Relaxed surfaces of CoN (F-43m)

Miller indices refer to the conventional cell with roughly a = 4.2 Å. A slab's termination, or an adsorbate's site, needn't be the most stable one. Unless it was free, the lattice is the bulk crystal's, which may come from another functional.

A (111) slab (6 Co and 6 N atoms), relaxed in PBEsol with the first 4 atoms held:
12
Lattice="2.9678 0 0 -1.4839 2.5702 0 0 0 26.7418" pbc="T T F"
N 0 1.713 11.856
Co 1.484 0.857 12.462
N 1.484 0.857 14.28
Co 0 0 14.885
N 1.484 0.857 7.064
Co 0 0 7.567
N 0 0 9.394
Co 0 1.713 10.047
N 0 0 16.697
Co 0 1.713 17.345
N 0 1.713 19.194
Co 1.484 0.857 19.644

A (110) slab (10 Co and 10 N atoms), relaxed in PBEsol with the first 8 atoms held:
20
Lattice="2.9678 0 0 0 4.1971 0 0 0 27.3751" pbc="T T F"
Co 1.484 2.099 11.462
N 0 3.148 11.462
Co 0 0 12.946
N 1.484 1.049 12.946
Co 1.484 2.099 14.43
N 0 3.148 14.43
Co 0 0 15.913
N 1.484 1.049 15.913
N 1.484 0.873 6.944
Co 0 0.071 7.291
Co 1.484 1.936 8.397
N 0 3.005 8.562
N 1.484 1.037 9.99
Co 0 4.192 9.969
Co 1.484 2.094 17.407
N 0 3.136 17.385
N 1.484 0.906 18.813
Co 0 4.034 18.978
Co 1.484 2.169 20.084
N 0 2.972 20.431

A (331) slab (15 Co and 15 N atoms), relaxed in PBEsol with the first 10 atoms held:
30
Lattice="2.9678 0 0 1.4839 6.4682 0 0 0 27.7411" pbc="T T F"
N 0 0 11.824
Co 2.968 5.447 12.065
N 1.484 2.383 12.787
Co 2.968 1.362 13.028
N 2.968 4.766 13.75
Co 1.484 3.745 13.991
N 2.968 0.681 14.713
Co 2.968 6.128 14.954
N 1.484 3.064 15.676
Co 2.968 2.043 15.917
N 1.484 0.986 7.036
Co 2.968 0.225 7.482
N 2.968 3.322 8.001
Co 1.484 2.344 8.203
N 1.484 5.756 8.99
Co 2.968 4.726 9.08
N 1.484 1.755 9.952
Co 2.968 0.709 10.138
N 2.968 4.128 10.799
Co 1.484 3.131 11.146
N 2.968 5.455 16.633
Co 1.484 4.424 16.871
N 2.968 1.35 17.59
Co 1.484 0.325 17.872
N 1.484 3.624 18.537
Co 2.968 2.6 18.955
N 2.968 5.939 19.507
Co 1.484 5.01 19.63
Co 1.484 1.017 20.418
N 2.968 1.903 20.615
